Relaxed surfaces of Sn2NaBrI4 (Cmcm)

Miller indices refer to the conventional cell with roughly a = 6.3 Å, b = 14.2 Å, c = 15.3 Å. A slab's termination, or an adsorbate's site, needn't be the most stable one. Unless it was free, the lattice is the bulk crystal's, which may come from another functional.

A (110) slab (4 Br, 16 I, 4 Na and 8 Sn atoms), relaxed in r2SCAN:
32
Lattice="7.7136 0 0 0 15.5641 0 0 0 24.5844" pbc="T T F"
I 0.794 1.267 7.645
I 0.794 6.515 7.645
Br 2.499 11.673 8.394
Sn 3.377 8.828 8.527
Sn 3.377 14.518 8.527
Na 2.089 3.891 8.915
I 4.577 1.851 8.98
I 4.577 5.931 8.98
I 6.128 9.669 9.457
I 6.128 13.677 9.457
Sn 7.142 0.945 10.198
Sn 7.142 6.837 10.198
Na 0.788 11.673 10.777
Br 0.106 3.891 10.986
I 2.243 8.775 11.195
I 2.243 14.571 11.195
I 5.462 0.993 13.389
I 5.462 6.789 13.389
Br 7.599 11.673 13.598
Na 6.917 3.891 13.807
Sn 0.562 8.727 14.386
Sn 0.562 14.619 14.386
I 1.577 1.887 15.127
I 1.577 5.895 15.127
I 3.128 9.633 15.604
I 3.128 13.713 15.604
Na 5.615 11.673 15.67
Sn 4.328 1.046 16.058
Sn 4.328 6.736 16.058
Br 5.206 3.891 16.19
I 6.911 9.049 16.939
I 6.911 14.297 16.939

A (100) slab (8 Br, 32 I, 8 Na and 16 Sn atoms), relaxed in r2SCAN with the first 32 atoms held:
64
Lattice="14.0814 0 0 0 15.5641 0 0 0 24.2726" pbc="T T F"
I 2.129 1.013 10.561
Sn 9.079 0.988 10.561
I 6.207 1.878 10.561
Na 3.544 3.891 10.561
Br 10.055 3.891 10.561
I 6.207 5.904 10.561
I 2.129 6.769 10.561
Sn 9.079 6.794 10.561
Sn 5.003 8.77 10.561
I 11.952 8.795 10.561
I 7.874 9.66 10.561
Br 4.027 11.673 10.561
Na 10.537 11.673 10.561
I 7.874 13.686 10.561
Sn 5.003 14.576 10.561
I 11.952 14.551 10.561
Sn 2.038 0.988 13.712
I 9.17 1.013 13.712
I 13.248 1.878 13.712
Br 3.014 3.891 13.712
Na 10.585 3.891 13.712
I 13.248 5.904 13.712
Sn 2.038 6.794 13.712
I 9.17 6.769 13.712
I 4.911 8.795 13.712
Sn 12.044 8.77 13.712
I 0.834 9.66 13.712
Na 3.496 11.673 13.712
Br 11.067 11.673 13.712
I 0.834 13.686 13.712
I 4.911 14.551 13.712
Sn 12.044 14.576 13.712
I 13.264 1.848 7.523
I 13.264 5.934 7.523
I 0.818 9.63 7.523
I 0.818 13.716 7.523
Sn 2.102 1.013 7.595
I 9.22 1.051 7.565
I 9.22 6.731 7.565
Sn 2.102 6.769 7.595
I 4.861 8.833 7.565
Sn 11.979 8.795 7.595
I 4.861 14.513 7.565
Sn 11.979 14.551 7.595
Br 2.934 3.891 7.759
Na 10.715 3.891 7.81
Na 3.367 11.673 7.81
Br 11.147 11.673 7.759
Na 3.674 3.891 16.463
Br 9.975 3.891 16.514
Br 4.106 11.673 16.514
Na 10.407 11.673 16.463
Sn 9.143 1.013 16.677
I 2.179 1.051 16.707
I 6.223 1.848 16.749
I 6.223 5.934 16.749
I 2.179 6.731 16.707
Sn 9.143 6.769 16.677
Sn 4.939 8.795 16.677
I 11.902 8.833 16.707
I 7.858 9.63 16.749
I 7.858 13.716 16.749
I 11.902 14.513 16.707
Sn 4.939 14.551 16.677

A (010) slab (4 Br, 16 I, 4 Na and 8 Sn atoms), relaxed in r2SCAN:
32
Lattice="6.3017 0 0 0 15.5641 0 0 0 28.9491" pbc="T T F"
Br 3.151 3.891 8.218
Na 0 3.891 8.452
I 0 0.883 8.762
I 0 6.899 8.762
Sn 3.151 0.925 9.002
Sn 3.151 6.858 9.002
I 3.151 9.717 10.121
I 3.151 13.63 10.121
I 3.151 1.864 11.768
I 3.151 5.918 11.768
Sn 3.151 8.843 12.936
Sn 3.151 14.503 12.936
I 0 8.832 13.069
I 0 14.514 13.069
Br 3.151 11.673 13.994
Na 0 11.673 14.437
Na 3.151 3.891 14.512
Br 0 3.891 14.955
I 3.151 1.05 15.88
I 3.151 6.732 15.88
Sn 0 1.061 16.013
Sn 0 6.721 16.013
I 0 9.646 17.181
I 0 13.7 17.181
I 0 1.935 18.828
I 0 5.848 18.828
Sn 0 8.707 19.947
Sn 0 14.64 19.947
I 3.151 8.665 20.187
I 3.151 14.681 20.187
Na 3.151 11.673 20.497
Br 0 11.673 20.731

A (001) slab (2 Br, 8 I, 2 Na and 4 Sn atoms), relaxed in r2SCAN with the first 6 atoms held:
16
Lattice="6.3017 0 0 3.1509 7.0407 0 0 0 28.3713" pbc="T T F"
Sn 6.302 2.038 12.289
I 3.151 2.129 12.314
I 3.151 6.207 13.179
Br 6.302 3.014 15.192
Na 3.151 3.544 15.192
I 3.151 6.207 17.205
Br 3.151 3.876 7.557
Na 6.302 3.497 7.726
I 6.302 0.818 9.32
Sn 3.151 4.948 10.236
I 6.302 5.001 10.377
I 3.151 2.134 18.074
Sn 6.302 2.182 18.217
I 6.302 4.929 19.914
Sn 3.151 5.145 19.898
I 6.302 0.871 20.988
